Relaxed crystal structures

Hf2Au (I4/mmm), relaxed in r2SCAN+rVV10:
{"group": "I4/mmm", "cell": {"a": 3.215, "c": 11.638}, "sites": [["Hf", "4e", 0, 0, 0.3381], ["Au", "2a", 0, 0, 0]]}

LuAu2 (I4/mmm), no spin, relaxed in r2SCAN+rVV10:
{"group": "I4/mmm", "cell": {"a": 3.627, "c": 8.872}, "sites": [["Lu", "2a", 0, 0, 0], ["Au", "4e", 0, 0, 0.3352]]}

La2IrAu (Fm-3m), relaxed in r2SCAN+rVV10:
{"group": "Fm-3m", "cell": {"a": 7.304}, "sites": [["La", "8c", 0.25, 0.25, 0.25], ["Ir", "4a", 0, 0, 0], ["Au", "4b", 0.5, 0.5, 0.5]]}

Y2IrAu2 (I4/mmm), relaxed in r2SCAN+rVV10:
{"group": "I4/mmm", "cell": {"a": 3.582, "c": 15.738}, "sites": [["Ir", "2a", 0, 0, 0], ["Y", "4e", 0, 0, 0.3978], ["Au", "4e", 0, 0, 0.2016]]}

Ti2IrAu2 (I4/mmm), no spin, relaxed in r2SCAN+rVV10:
{"group": "I4/mmm", "cell": {"a": 2.898, "c": 19.012}, "sites": [["Ir", "2a", 0, 0, 0], ["Ti", "4e", 0, 0, 0.4091], ["Au", "4e", 0, 0, 0.1931]]}

Ti2OsAu2 (I4/mmm), relaxed in r2SCAN+rVV10:
{"group": "I4/mmm", "cell": {"a": 3.211, "c": 15.216}, "sites": [["Os", "2a", 0, 0, 0], ["Ti", "4e", 0, 0, 0.4025], ["Au", "4e", 0, 0, 0.1948]]}
